Relaxed structures from a DFT study of interstitial H near the interface of pseudomorphic Si0.5Ge0.5 on Si(001)

They can include metastable forms and reference structures, such as a clean host or a free molecule. Learned potentials proposed many of the starting structures, and made any amorphous part.

A periodic cell (Ge60HSi180, charge +1), relaxed in r2SCAN:
241
Lattice="12.174 0 0 0 12.174 0 0 0 33.1968" pbc="T T T"
Ge 7.904 0.597 0.697
Si 11.585 1.82 0.682
Si 3.039 3.024 0.736
Si 6.669 4.266 0.677
Ge 10.34 5.473 0.673
Ge 1.828 6.673 0.721
Si 5.46 7.966 0.694
Ge 9.112 9.164 0.707
Ge 0.622 10.313 0.705
Si 4.262 11.574 0.731
Ge 0.019 0.022 2.114
Si 3.646 1.209 2.114
Ge 7.244 2.454 2.111
Ge 10.989 3.63 2.102
Si 2.407 4.819 2.114
Ge 6.067 6.109 2.054
Ge 9.778 7.319 2.131
Si 1.22 8.499 2.124
Si 4.886 9.764 2.099
Si 8.474 10.963 2.128
Si 1.856 0.616 3.514
Si 5.438 1.793 3.515
Ge 9.12 3.043 3.519
Si 0.618 4.26 3.519
Ge 4.222 5.478 3.497
Ge 7.891 6.729 3.522
Si 11.627 7.882 3.516
Ge 3.048 9.152 3.505
Si 6.675 10.364 3.509
Ge 10.311 11.559 3.505
Si 6.072 -0.001 4.896
Ge 1.215 2.429 4.937
Ge 4.853 3.621 4.935
Si 0.013 6.067 4.884
Si 3.635 7.308 4.892
Si 7.276 8.561 4.888
Ge 10.984 9.704 4.9
Si 2.459 11.005 4.901
Ge 9.716 1.213 4.984
Ge 8.486 4.874 4.957
Si 7.841 0.616 6.318
Si 6.674 4.222 6.343
Ge 10.382 5.48 6.337
Ge 1.834 6.664 6.302
Ge 5.459 7.909 6.275
Ge 9.112 9.086 6.308
Ge 0.636 10.421 6.324
Si 4.258 11.597 6.272
Si 11.567 1.815 6.364
Si 3.028 3.057 6.354
Ge 3.649 1.218 7.732
Si 7.248 2.415 7.703
Si 10.979 3.627 7.708
Si 2.456 4.854 7.732
Ge 6.061 6.057 7.731
Si 9.711 7.281 7.747
Ge 1.196 8.526 7.724
Ge 4.843 9.777 7.69
Ge 8.534 10.979 7.702
Si 0 0.039 7.773
Si 1.815 0.618 9.146
Si 5.474 1.864 9.134
Ge 9.117 3.016 9.057
Ge 0.618 4.241 9.133
Si 4.233 5.448 9.137
Si 7.895 6.709 9.093
Ge 6.69 10.366 9.136
Si 10.368 11.528 9.11
Ge 11.52 7.909 9.167
Ge 3.025 9.156 9.166
Ge 9.699 1.157 10.505
Si 1.266 2.427 10.544
Si 4.821 3.643 10.518
Ge 8.468 4.875 10.471
Si 0.043 6.079 10.536
Si 10.91 9.754 10.546
Si 2.398 11 10.525
Ge 6.094 0.058 10.558
Ge 3.656 7.269 10.566
Ge 7.305 8.5 10.554
Ge 11.604 1.731 11.896
Si 3.048 3.037 11.947
Ge 6.647 4.225 11.943
Ge 10.326 5.563 11.87
Si 9.118 9.187 11.947
Ge 0.583 10.37 11.925
Ge 4.209 11.599 11.941
Si 7.917 0.609 11.994
Si 1.814 6.657 11.954
Si 5.484 7.89 11.957
Ge 10.604 3.54 13.127
Si 3.634 1.249 13.343
Si 2.487 4.871 13.326
Ge 1.225 8.499 13.333
Ge 4.885 9.729 13.332
Si 8.548 10.978 13.349
Si 7.271 2.404 13.355
Ge 6.067 6.089 13.398
Ge 9.686 7.356 13.372
Si 12.148 12.143 13.394
H 11.785 3.938 14.23
Ge 1.824 0.612 14.735
Ge 5.448 1.82 14.78
Si 9.004 3.032 14.798
Si 4.24 5.465 14.8
Si 7.904 6.675 14.787
Ge 11.552 7.961 14.789
Ge 3.067 9.085 14.789
Ge 6.728 10.38 14.764
Si 10.343 11.55 14.752
Si 0.912 4.369 14.966
Si 6.085 0.003 16.194
Ge 9.732 1.209 16.157
Si 4.875 3.673 16.179
Si 8.517 4.881 16.163
Si 3.663 7.264 16.198
Ge 7.318 8.504 16.192
Si 10.945 9.788 16.189
Ge 2.445 10.954 16.202
Ge 1.269 2.423 16.251
Ge 0.024 6.14 16.252
Si 6.701 4.273 17.542
Si 7.891 0.604 17.567
Si 11.55 1.842 17.584
Si 3.118 3.055 17.611
Si 10.325 5.455 17.567
Si 1.878 6.729 17.622
Si 5.464 7.899 17.57
Si 9.157 9.144 17.57
Si 0.584 10.361 17.571
Si 4.293 11.572 17.579
Si 12.17 0.012 18.932
Si 7.305 2.445 18.915
Si 10.948 3.656 18.944
Si 6.094 6.085 18.927
Si 9.749 7.306 18.918
Si 1.222 8.552 18.948
Si 4.873 9.735 18.928
Si 8.521 10.96 18.928
Si 3.684 1.213 18.951
Si 2.454 4.875 18.953
Si 1.832 0.618 20.287
Si 5.499 1.833 20.304
Si 9.121 3.045 20.293
Si 0.613 4.265 20.292
Si 4.279 5.482 20.306
Si 7.921 6.701 20.282
Si 11.571 7.909 20.29
Si 3.05 9.15 20.3
Si 6.7 10.344 20.289
Si 10.344 11.573 20.291
Si 1.22 2.439 21.65
Si 8.524 4.876 21.649
Si 7.311 8.522 21.65
Si 10.956 9.741 21.644
Si 9.737 1.221 21.654
Si 4.88 3.656 21.663
Si 0.006 6.089 21.654
Si 3.658 7.315 21.652
Si 2.438 10.971 21.657
Si 6.098 12.173 21.652
Si 7.917 0.607 23.016
Si 11.566 1.83 23.008
Si 3.046 3.048 23.01
Si 6.704 4.268 23.017
Si 10.351 5.48 23.009
Si 1.832 6.701 23.01
Si 5.484 7.918 23.011
Si 9.135 9.132 23.01
Si 0.608 10.353 23.006
Si 4.267 11.576 23.011
Si 12.172 0.003 24.368
Si 3.655 1.224 24.37
Si 7.309 2.437 24.372
Si 10.959 3.655 24.37
Si 2.437 4.874 24.369
Si 6.09 6.093 24.373
Si 9.742 7.306 24.369
Si 1.217 8.527 24.367
Si 4.872 9.745 24.367
Si 8.525 10.956 24.373
Si 1.826 0.615 25.724
Si 5.481 1.831 25.728
Si 9.134 3.044 25.731
Si 0.61 4.268 25.728
Si 4.263 5.48 25.729
Si 7.917 6.698 25.73
Si 11.567 7.918 25.729
Si 3.044 9.135 25.723
Si 6.696 10.349 25.728
Si 10.349 11.568 25.732
Si 6.086 0.002 27.084
Si 9.74 1.219 27.092
Si 1.218 2.442 27.085
Si 4.872 3.654 27.088
Si 8.523 4.869 27.09
Si 0 6.092 27.09
Si 3.649 7.307 27.082
Si 7.304 8.523 27.088
Si 10.956 9.742 27.091
Si 2.435 10.962 27.081
Si 7.908 0.61 28.446
Si 11.57 1.83 28.447
Si 3.045 3.048 28.445
Si 6.697 4.258 28.45
Si 10.347 5.479 28.449
Si 1.826 6.703 28.447
Si 5.474 7.909 28.44
Si 9.126 9.134 28.449
Si 0.612 10.355 28.442
Si 4.259 11.568 28.441
Si 0.01 0.005 29.805
Si 3.649 1.22 29.802
Si 7.298 2.43 29.812
Si 10.959 3.653 29.808
Si 2.438 4.876 29.805
Si 6.078 6.084 29.803
Si 9.729 7.304 29.805
Si 1.217 8.533 29.803
Si 4.866 9.736 29.792
Si 8.517 10.963 29.808
Si 1.835 0.608 31.175
Si 5.463 1.829 31.171
Si 9.129 3.038 31.163
Si 0.618 4.256 31.162
Si 4.258 5.481 31.175
Si 7.897 6.697 31.164
Si 11.559 7.92 31.151
Si 3.047 9.135 31.162
Si 6.682 10.35 31.157
Si 10.353 11.575 31.154
Si 9.763 1.222 32.523
Si 1.233 2.436 32.536
Si 4.843 3.648 32.541
Si 8.483 4.856 32.509
Si 0.003 6.092 32.491
Si 3.665 7.319 32.526
Si 7.275 8.524 32.517
Si 10.951 9.748 32.502
Si 2.469 10.959 32.532
Si 6.053 12.165 32.519

A periodic cell (Ge60HSi180, charge -1), relaxed in r2SCAN:
241
Lattice="12.174 0 0 0 12.174 0 0 0 33.1968" pbc="T T T"
Ge 7.906 0.596 0.703
Si 11.586 1.819 0.687
Si 3.041 3.025 0.742
Si 6.671 4.267 0.683
Ge 10.341 5.473 0.681
Ge 1.829 6.672 0.728
Si 5.461 7.965 0.698
Ge 9.113 9.161 0.712
Ge 0.623 10.312 0.711
Si 4.263 11.573 0.735
Ge 0.02 0.022 2.122
Si 3.649 1.21 2.12
Ge 7.248 2.454 2.118
Ge 10.992 3.629 2.111
Si 2.41 4.819 2.123
Ge 6.069 6.11 2.063
Ge 9.78 7.318 2.142
Si 1.222 8.499 2.135
Si 4.885 9.763 2.104
Si 8.475 10.96 2.134
Si 1.859 0.618 3.522
Si 5.442 1.793 3.524
Ge 9.122 3.043 3.531
Si 0.621 4.261 3.531
Ge 4.225 5.479 3.509
Ge 7.892 6.73 3.536
Si 11.63 7.881 3.528
Ge 3.05 9.151 3.517
Si 6.673 10.363 3.515
Ge 10.313 11.552 3.514
Ge 4.86 3.62 4.946
Si 0.019 6.067 4.899
Si 3.639 7.308 4.91
Si 7.271 8.564 4.901
Ge 10.988 9.701 4.917
Si 2.462 11.008 4.91
Si 6.073 12.171 4.905
Ge 9.717 1.206 4.991
Ge 1.219 2.43 4.951
Ge 8.489 4.873 4.973
Si 7.844 0.613 6.329
Ge 1.838 6.665 6.322
Ge 5.463 7.906 6.299
Ge 9.107 9.091 6.321
Ge 0.644 10.419 6.339
Si 4.261 11.595 6.285
Si 11.566 1.811 6.373
Si 3.036 3.063 6.367
Si 6.676 4.226 6.361
Ge 10.386 5.48 6.353
Ge 3.654 1.221 7.741
Si 7.258 2.412 7.712
Si 10.981 3.619 7.721
Ge 1.218 8.536 7.746
Ge 4.832 9.775 7.714
Ge 8.542 10.986 7.727
Si 0.006 0.04 7.786
Si 2.474 4.856 7.753
Ge 6.055 6.051 7.764
Si 9.702 7.284 7.756
Si 5.482 1.866 9.141
Ge 9.117 3.019 9.077
Ge 0.627 4.234 9.131
Si 7.901 6.694 9.119
Si 10.378 11.546 9.14
Si 1.82 0.626 9.16
Si 4.22 5.487 9.187
Ge 11.521 7.911 9.154
Ge 3.049 9.106 9.217
Ge 6.691 10.362 9.151
Ge 9.732 1.184 10.543
Si 4.824 3.645 10.516
Ge 8.481 4.867 10.512
Si 12.16 6.062 10.505
Si 2.412 10.995 10.516
Ge 6.102 0.062 10.572
Si 1.26 2.423 10.57
Ge 7.288 8.489 10.57
Si 10.916 9.75 10.552
Ge 3.482 7.205 10.698
Si 3.071 3.025 11.946
Ge 6.644 4.215 11.947
Ge 10.345 5.487 11.915
Si 5.435 7.856 11.928
Si 9.116 9.18 11.949
Ge 0.593 10.395 11.919
Si 7.932 0.62 12.001
Ge 11.594 1.813 11.963
Ge 4.216 11.587 11.951
Si 1.497 6.524 12.217
H 0.263 6.098 13.161
Si 3.653 1.243 13.347
Ge 4.907 9.707 13.322
Si 8.566 10.983 13.348
Si 7.334 2.426 13.369
Ge 10.96 3.667 13.389
Si 2.506 4.785 13.392
Ge 6.073 6.091 13.392
Ge 9.716 7.347 13.351
Ge 1.233 8.568 13.367
Si 12.159 12.166 13.379
Ge 1.827 0.627 14.743
Si 0.651 4.286 14.731
Ge 5.485 1.831 14.768
Si 9.108 3.067 14.763
Si 4.259 5.444 14.797
Si 7.924 6.673 14.769
Ge 11.552 7.987 14.8
Ge 3.091 9.105 14.796
Ge 6.74 10.379 14.756
Si 10.359 11.564 14.752
Si 6.087 0.002 16.185
Ge 9.727 1.225 16.152
Ge 1.204 2.481 16.186
Si 4.881 3.666 16.183
Si 8.524 4.871 16.151
Ge 0.021 6.084 16.164
Si 3.658 7.251 16.181
Ge 7.321 8.495 16.18
Si 10.93 9.798 16.197
Ge 2.449 10.965 16.203
Si 6.708 4.267 17.535
Si 10.337 5.463 17.539
Si 7.893 0.602 17.556
Si 11.558 1.826 17.574
Si 3.075 3.054 17.56
Si 1.849 6.697 17.57
Si 5.458 7.894 17.553
Si 9.147 9.149 17.573
Si 0.582 10.359 17.565
Si 4.293 11.579 17.576
Si 12.169 0.006 18.93
Si 3.668 1.23 18.925
Si 7.307 2.442 18.908
Si 10.947 3.654 18.92
Si 2.45 4.87 18.925
Si 6.094 6.082 18.914
Si 9.752 7.3 18.904
Si 1.216 8.528 18.912
Si 4.871 9.732 18.915
Si 8.512 10.961 18.928
Si 1.832 0.616 20.276
Si 5.489 1.837 20.285
Si 9.127 3.043 20.282
Si 0.611 4.261 20.271
Si 4.272 5.479 20.285
Si 7.921 6.7 20.269
Si 11.571 7.905 20.275
Si 3.04 9.139 20.275
Si 6.692 10.342 20.284
Si 10.342 11.568 20.286
Si 6.088 0.002 21.639
Si 9.736 1.22 21.646
Si 1.218 2.439 21.638
Si 4.876 3.657 21.65
Si 8.523 4.874 21.637
Si 0.006 6.084 21.639
Si 3.655 7.31 21.635
Si 7.309 8.518 21.641
Si 10.955 9.735 21.635
Si 2.436 10.963 21.639
Si 7.912 0.607 23.003
Si 11.566 1.829 23
Si 3.044 3.047 23
Si 6.701 4.266 23.006
Si 10.351 5.478 22.998
Si 1.83 6.697 22.998
Si 5.48 7.914 22.999
Si 9.133 9.128 23.002
Si 0.607 10.35 22.996
Si 4.261 11.57 23
Si 12.172 0.001 24.36
Si 3.651 1.221 24.36
Si 7.307 2.436 24.363
Si 10.958 3.654 24.362
Si 2.436 4.872 24.361
Si 6.088 6.09 24.365
Si 9.742 7.302 24.363
Si 1.217 8.524 24.358
Si 4.871 9.742 24.358
Si 8.523 10.955 24.363
Si 1.825 0.613 25.719
Si 5.478 1.828 25.72
Si 9.133 3.042 25.724
Si 0.609 4.266 25.722
Si 4.261 5.478 25.723
Si 7.915 6.695 25.724
Si 11.566 7.915 25.723
Si 3.044 9.133 25.716
Si 6.695 10.347 25.721
Si 10.347 11.566 25.724
Si 6.086 0 27.079
Si 9.74 1.217 27.087
Si 1.218 2.44 27.081
Si 4.871 3.651 27.083
Si 8.522 4.866 27.086
Si -0.001 6.091 27.086
Si 3.648 7.306 27.078
Si 7.304 8.521 27.083
Si 10.955 9.741 27.085
Si 2.435 10.96 27.076
Si 7.908 0.609 28.443
Si 11.569 1.829 28.444
Si 3.044 3.047 28.443
Si 6.696 4.256 28.447
Si 10.347 5.478 28.446
Si 1.826 6.701 28.445
Si 5.474 7.908 28.437
Si 9.126 9.133 28.446
Si 0.612 10.354 28.439
Si 4.259 11.566 28.438
Si 0.011 0.004 29.804
Si 3.649 1.218 29.802
Si 7.298 2.428 29.811
Si 10.959 3.651 29.808
Si 2.438 4.875 29.804
Si 6.079 6.082 29.802
Si 9.729 7.303 29.805
Si 1.217 8.532 29.803
Si 4.867 9.735 29.792
Si 8.517 10.961 29.807
Si 1.835 0.607 31.176
Si 5.464 1.827 31.173
Si 9.13 3.037 31.164
Si 0.618 4.256 31.164
Si 4.258 5.48 31.176
Si 7.897 6.695 31.164
Si 11.559 7.919 31.153
Si 3.048 9.134 31.163
Si 6.683 10.349 31.158
Si 10.354 11.573 31.155
Si 9.764 1.22 32.526
Si 1.234 2.435 32.54
Si 4.845 3.648 32.545
Si 8.485 4.855 32.512
Si 0.003 6.091 32.496
Si 3.665 7.318 32.529
Si 7.276 8.523 32.519
Si 10.953 9.746 32.506
Si 2.469 10.958 32.535
Si 6.054 12.164 32.522

A periodic cell (Ge60HSi180, charge +1), relaxed in HSE06:
241
Lattice="12.174 0 0 0 12.174 0 0 0 33.1968" pbc="T T T"
Ge 7.909 0.593 0.686
Si 11.592 1.815 0.67
Si 3.044 3.018 0.728
Si 6.672 4.264 0.666
Ge 10.344 5.468 0.66
Ge 1.834 6.665 0.71
Si 5.465 7.965 0.682
Ge 9.116 9.161 0.696
Ge 0.63 10.306 0.693
Si 4.269 11.57 0.722
Ge 6.074 6.109 2.045
Ge 0.029 0.016 2.101
Si 3.653 1.204 2.106
Ge 7.248 2.45 2.101
Ge 10.997 3.625 2.092
Si 2.413 4.811 2.105
Ge 9.786 7.314 2.12
Si 1.229 8.491 2.116
Si 4.895 9.761 2.088
Si 8.479 10.959 2.119
Si 1.865 0.61 3.505
Si 5.444 1.785 3.509
Ge 9.126 3.039 3.512
Si 0.627 4.253 3.512
Ge 4.23 5.471 3.489
Ge 7.899 6.728 3.517
Si 11.638 7.87 3.506
Ge 3.059 9.145 3.497
Si 6.683 10.358 3.501
Ge 10.322 11.55 3.494
Ge 1.223 2.422 4.933
Ge 4.864 3.614 4.931
Si 0.024 6.058 4.877
Si 3.648 7.301 4.889
Si 7.286 8.561 4.887
Ge 10.991 9.689 4.889
Si 2.468 10.998 4.891
Si 6.083 12.166 4.886
Ge 9.731 1.206 4.974
Ge 8.496 4.871 4.955
Si 7.859 0.604 6.303
Si 3.038 3.049 6.35
Si 6.686 4.214 6.343
Ge 10.395 5.474 6.338
Ge 1.843 6.656 6.298
Ge 5.473 7.899 6.278
Ge 9.123 9.082 6.312
Ge 0.643 10.406 6.312
Si 4.269 11.587 6.259
Si 11.577 1.811 6.365
Ge 3.661 1.206 7.721
Si 7.286 2.403 7.682
Si 10.992 3.622 7.716
Si 2.466 4.844 7.728
Ge 6.084 6.048 7.743
Si 9.718 7.272 7.749
Ge 1.2 8.516 7.724
Ge 4.853 9.773 7.689
Ge 8.554 10.983 7.71
Si 12.171 0.019 7.756
Si 1.817 0.58 9.116
Si 5.518 1.827 9.096
Ge 9.131 3.012 9.07
Ge 0.635 4.247 9.141
Si 4.239 5.438 9.134
Si 7.921 6.691 9.116
Ge 6.705 10.359 9.136
Si 10.382 11.543 9.132
Ge 11.524 7.902 9.173
Ge 3.035 9.141 9.165
Ge 9.738 1.18 10.543
Si 1.215 2.369 10.506
Si 4.907 3.622 10.462
Ge 8.512 4.868 10.509
Si 10.91 9.752 10.548
Si 2.401 10.987 10.526
Ge 6.124 0.052 10.567
Si 0.021 6.073 10.56
Ge 3.675 7.259 10.577
Ge 7.32 8.495 10.557
Si 3.161 2.732 11.726
Ge 10.358 5.505 11.946
Si 1.795 6.717 11.945
Ge 0.574 10.39 11.927
Ge 4.23 11.566 11.933
Si 7.942 0.616 12.009
Ge 11.595 1.807 11.979
Ge 6.673 4.212 11.962
Si 5.501 7.881 11.965
Si 9.122 9.191 11.957
H 2.815 3.998 12.632
Ge 4.898 9.711 13.349
Si 3.673 1.188 13.387
Si 7.343 2.418 13.38
Ge 10.946 3.667 13.402
Ge 6.061 6.079 13.408
Ge 9.683 7.352 13.369
Ge 1.2 8.535 13.361
Si 8.561 10.983 13.36
Si 12.147 12.159 13.394
Si 2.326 5.164 13.603
Ge 1.81 0.623 14.754
Ge 5.497 1.845 14.787
Si 9.099 3.069 14.789
Si 0.565 4.283 14.834
Si 7.905 6.67 14.801
Ge 11.525 7.964 14.816
Ge 3.064 9.097 14.806
Ge 6.738 10.388 14.778
Si 10.349 11.565 14.768
Si 4.259 5.51 14.871
Si 6.084 0.011 16.21
Ge 9.722 1.225 16.171
Ge 1.227 2.469 16.22
Si 4.859 3.672 16.201
Si 8.511 4.871 16.176
Ge 12.158 6.109 16.243
Ge 7.315 8.503 16.204
Si 10.937 9.802 16.206
Ge 2.441 10.966 16.221
Si 3.658 7.301 16.251
Si 7.888 0.611 17.58
Si 11.548 1.838 17.592
Si 3.078 3.067 17.6
Si 6.691 4.278 17.55
Si 10.297 5.469 17.592
Si 1.844 6.711 17.613
Si 5.467 7.919 17.604
Si 9.151 9.152 17.587
Si 0.576 10.364 17.587
Si 4.29 11.584 17.593
Si 12.165 0.015 18.946
Si 3.663 1.23 18.947
Si 7.294 2.451 18.924
Si 10.94 3.658 18.948
Si 6.087 6.088 18.94
Si 9.736 7.316 18.94
Si 1.208 8.542 18.945
Si 8.512 10.967 18.941
Si 2.443 4.88 18.959
Si 4.869 9.752 18.951
Si 1.825 0.621 20.295
Si 5.483 1.842 20.303
Si 9.115 3.048 20.299
Si 0.602 4.267 20.297
Si 4.268 5.486 20.311
Si 7.91 6.707 20.298
Si 11.563 7.913 20.301
Si 3.037 9.149 20.3
Si 6.696 10.354 20.306
Si 10.338 11.577 20.3
Si 6.087 0.01 21.657
Si 9.729 1.225 21.659
Si 1.213 2.442 21.654
Si 4.871 3.661 21.666
Si 8.518 4.879 21.655
Si 0 6.091 21.659
Si 3.651 7.318 21.655
Si 7.301 8.527 21.662
Si 10.95 9.745 21.652
Si 2.43 10.971 21.659
Si 7.91 0.613 23.019
Si 11.56 1.833 23.011
Si 3.039 3.051 23.013
Si 6.698 4.27 23.019
Si 10.346 5.482 23.013
Si 1.827 6.703 23.013
Si 5.475 7.921 23.016
Si 9.129 9.134 23.015
Si 0.602 10.356 23.01
Si 4.259 11.576 23.012
Si 12.168 0.006 24.37
Si 3.649 1.226 24.37
Si 7.305 2.441 24.373
Si 10.955 3.658 24.371
Si 2.433 4.876 24.37
Si 6.085 6.094 24.374
Si 9.739 7.308 24.372
Si 1.213 8.529 24.368
Si 4.867 9.748 24.369
Si 8.519 10.96 24.373
Si 1.823 0.616 25.724
Si 5.477 1.831 25.726
Si 9.132 3.045 25.73
Si 0.607 4.269 25.727
Si 4.26 5.48 25.728
Si 7.914 6.698 25.729
Si 11.564 7.919 25.729
Si 3.041 9.136 25.723
Si 6.693 10.349 25.727
Si 10.344 11.569 25.73
Si 6.084 0.003 27.081
Si 9.739 1.22 27.09
Si 1.217 2.443 27.083
Si 4.871 3.654 27.085
Si 8.521 4.869 27.087
Si 12.172 6.093 27.087
Si 3.647 7.308 27.078
Si 7.302 8.523 27.084
Si 10.954 9.744 27.088
Si 2.433 10.963 27.078
Si 7.908 0.609 28.441
Si 11.57 1.829 28.442
Si 3.045 3.048 28.44
Si 6.696 4.256 28.445
Si 10.347 5.478 28.444
Si 1.826 6.702 28.443
Si 5.474 7.907 28.434
Si 9.125 9.134 28.444
Si 0.611 10.355 28.436
Si 4.258 11.568 28.436
Si 0.013 0.005 29.798
Si 3.65 1.219 29.796
Si 7.298 2.428 29.805
Si 10.96 3.651 29.801
Si 2.44 4.875 29.798
Si 6.079 6.082 29.796
Si 9.73 7.303 29.798
Si 1.219 8.533 29.796
Si 4.868 9.735 29.784
Si 8.518 10.962 29.801
Si 11.561 7.918 31.14
Si 6.683 10.348 31.147
Si 10.357 11.573 31.144
Si 1.839 0.605 31.167
Si 5.465 1.827 31.163
Si 9.132 3.035 31.153
Si 0.622 4.253 31.152
Si 4.261 5.478 31.167
Si 7.898 6.694 31.154
Si 3.051 9.133 31.152
Si 9.769 1.219 32.512
Si 1.239 2.433 32.527
Si 4.845 3.645 32.533
Si 8.484 4.852 32.496
Si 0.007 6.089 32.478
Si 3.67 7.317 32.515
Si 7.278 8.522 32.505
Si 10.956 9.745 32.489
Si 2.477 10.956 32.522
Si 6.055 12.162 32.508
